Relaxed surfaces of RuSi (Pm-3m)

Miller indices refer to the conventional cell with roughly a = 2.9 Å. A slab's termination, or an adsorbate's site, needn't be the most stable one. Unless it was free, the lattice is the bulk crystal's, which may come from another functional.

A (110) slab (4 Ru and 4 Si atoms), relaxed in RPBE:
8
Lattice="2.9495 0 0 0 4.1712 0 0 0 20.6769" pbc="T T F"
Si 1.475 2.086 7.199
Ru 0 0 7.293
Si 1.475 0 9.254
Ru 0 2.086 9.345
Ru 0 0 11.332
Si 1.475 2.086 11.422
Ru 0 2.086 13.384
Si 1.475 0 13.478

A (110) slab with H added as an adsorbate (1 H, 8 Ru and 8 Si atoms), relaxed in RPBE with the first 8 atoms held:
17
Lattice="2.9495 4.1712 0 -2.9495 4.1712 0 0 0 20.6769" pbc="T T F"
Si -1.475 2.086 5.949
Si 1.475 2.086 5.949
Ru 0 0 6.043
Ru 0 4.171 6.043
Si -1.475 4.171 8.004
Si 1.475 4.171 8.004
Ru 0 2.086 8.095
Ru 0 6.257 8.095
Ru 0.003 0.034 10.097
Ru 0.003 4.138 10.099
Si -1.456 6.257 10.172
Si 1.459 6.257 10.172
Ru 0.001 6.257 12.112
Ru 0.001 2.085 12.226
Si -1.473 4.171 12.225
Si 1.475 4.171 12.225
H 0.002 2.119 13.866

A (110) slab with H added as an adsorbate (1 H, 8 Ru and 8 Si atoms), relaxed in RPBE with the first 8 atoms held:
17
Lattice="2.9495 4.1712 0 -2.9495 4.1712 0 0 0 20.6769" pbc="T T F"
Si -1.475 2.086 5.949
Si 1.475 2.086 5.949
Ru 0 0 6.043
Ru 0 4.171 6.043
Si -1.475 4.171 8.004
Si 1.475 4.171 8.004
Ru 0 2.086 8.095
Ru 0 6.257 8.095
Ru -2.948 4.172 10.1
Ru -0.002 4.172 10.1
Si 1.475 6.249 10.147
Si 1.475 2.098 10.181
Ru -0.075 2.081 12.154
Si 1.475 4.124 12.21
Si -1.475 4.285 12.188
Ru 0.075 6.252 12.154
H -1.475 2.775 13.294

A (110) slab with CO added as an adsorbate (1 C, 1 O, 8 Ru and 8 Si atoms), relaxed in RPBE with the first 8 atoms held:
18
Lattice="2.9495 4.1712 0 -2.9495 4.1712 0 0 0 20.6769" pbc="T T F"
Si -1.475 2.086 5.949
Si 1.475 2.086 5.949
Ru 0 0 6.043
Ru 0 4.171 6.043
Si -1.475 4.171 8.004
Si 1.475 4.171 8.004
Ru 0 2.086 8.095
Ru 0 6.257 8.095
Ru 0 4.247 10.138
Ru 0 8.266 10.138
Si -1.453 2.086 10.152
Si 1.452 2.086 10.153
Ru -0.001 2.085 12.101
Si -1.476 4.171 12.213
Si 1.473 4.17 12.213
Ru -0.001 6.256 12.392
C 0.001 6.265 14.296
O 0.003 6.272 15.456
